Relaxed structures: CdSe/CdSe0.875Te0.125 on CdSe(001)

Each layer is strained to the substrate's lattice, and an alloy is one quasirandom cell.

Bulk CdSe0.875Te0.125, strained in its (001) plane (CdSe0.875Te0.125), relaxed in r2SCAN+rVV10:
{"group": "C2", "cell": {"a": 12.23, "b": 12.23, "c": 12.483, "beta": 90.0}, "sites": [["Cd", "2a", 0, 0.0006, 0], ["Cd", "2a", 0, 0.4891, 0], ["Cd", "2b", 0, 0.0009, 0.5], ["Cd", "2b", 0, 0.5002, 0.5], ["Cd", "4c", 0.0002, 0.2494, 0.7481], ["Cd", "4c", 0.0054, 0.7551, 0.7426], ["Cd", "4c", 0.2444, 0.9951, 0.7407], ["Cd", "4c", 0.2448, 0.2551, 0.0073], ["Cd", "4c", 0.2497, 0.2495, 0.5018], ["Cd", "4c", 0.2498, 0.0004, 0.2503], ["Se", "4c", 0.1229, 0.1257, 0.6227], ["Se", "4c", 0.1229, 0.1245, 0.1274], ["Se", "4c", 0.1243, 0.8772, 0.8731], ["Se", "4c", 0.1244, 0.3729, 0.3778], ["Se", "4c", 0.1256, 0.8771, 0.3771], ["Se", "4c", 0.1259, 0.3728, 0.872], ["Se", "4c", 0.1272, 0.6244, 0.6225], ["Te", "4c", 0.127, 0.6256, 0.1273]]}

A superlattice of the two layers (48 Cd, 45 Se and 3 Te atoms), relaxed in r2SCAN:
96
Lattice="8.6479 0 0 0 8.6479 0 0 0 37.0688" pbc="T T T"
Cd 4.321 4.329 0.732
Cd 0.002 4.344 0.755
Cd 0.027 8.627 0.806
Cd 4.297 8.646 0.78
Se 2.169 4.33 2.285
Se 6.479 4.33 2.274
Se 2.17 8.644 2.342
Se 6.478 8.643 2.287
Cd 2.163 2.183 3.833
Cd 6.485 2.166 3.807
Cd 2.168 6.467 3.846
Cd 6.482 6.483 3.82
Se 8.641 2.165 5.349
Se 4.331 2.165 5.353
Se 4.332 6.483 5.366
Se 8.642 6.484 5.355
Cd 0.001 0.002 6.881
Cd 4.324 0.004 6.886
Cd -0.001 4.323 6.885
Cd 4.325 4.32 6.891
Se 2.161 0.002 8.416
Se 6.488 0.001 8.415
Se 2.161 4.322 8.416
Se 6.488 4.322 8.414
Cd 6.487 2.164 9.943
Cd 2.163 6.486 9.946
Cd 6.487 6.483 9.939
Cd 2.16 2.163 9.952
Se 4.328 2.17 11.474
Se 8.644 2.17 11.478
Se 4.329 6.478 11.474
Se 8.645 6.478 11.473
Cd 4.345 0.001 12.99
Cd 4.329 4.324 13.019
Cd 8.645 4.326 13.02
Cd 8.628 8.646 12.99
Se 2.162 0.001 14.486
Se 6.487 0.002 14.546
Se 2.163 4.322 14.544
Se 6.488 4.323 14.559
Cd 2.162 2.134 16.04
Cd 2.163 6.514 16.035
Cd 6.489 2.16 16.092
Cd 6.489 6.489 16.085
Se 0.023 2.134 17.6
Se 4.305 2.131 17.594
Se 0.022 6.518 17.592
Se 4.305 6.513 17.585
Cd 0.093 4.33 19.076
Cd 4.23 4.326 19.067
Cd 0.005 8.647 19.183
Cd 4.322 8.641 19.17
Se 2.166 4.33 20.716
Te 6.481 4.332 20.701
Se 2.168 8.643 20.718
Se 6.482 8.64 20.711
Cd 2.179 2.162 22.244
Cd 6.465 2.079 22.329
Cd 2.166 6.487 22.265
Cd 6.481 6.57 22.357
Se 0.02 2.151 23.787
Se 4.299 2.151 23.842
Se 0.024 6.498 23.838
Se 4.3 6.497 23.853
Cd 0.006 0.026 25.346
Cd 8.646 4.3 25.325
Cd 4.315 0.003 25.393
Cd 4.325 4.322 25.374
Se 2.141 0.029 26.89
Se 6.503 0.027 26.891
Se 2.142 4.296 26.886
Se 6.505 4.296 26.889
Cd 2.076 6.492 28.36
Cd 6.573 6.484 28.381
Cd 2.158 2.156 28.461
Cd 6.49 2.163 28.479
Se 0.011 2.139 30.01
Se 4.313 2.133 30.003
Se 0.012 6.511 30.009
Te 4.313 6.505 30.012
Cd 0.08 4.325 31.5
Cd 0 0.002 31.595
Cd 4.231 4.225 31.604
Cd 4.327 0.087 31.693
Se 2.135 0.02 33.18
Se 6.514 0.02 33.186
Se 2.126 4.304 33.189
Te 6.51 4.304 33.194
Cd 2.133 2.158 34.747
Cd 2.16 6.491 34.698
Cd 6.485 6.576 34.805
Cd 6.512 2.071 34.853
Se 4.294 2.143 36.297
Se 0.029 6.506 36.293
Se 4.293 6.507 36.285
Se 0.03 2.141 36.353
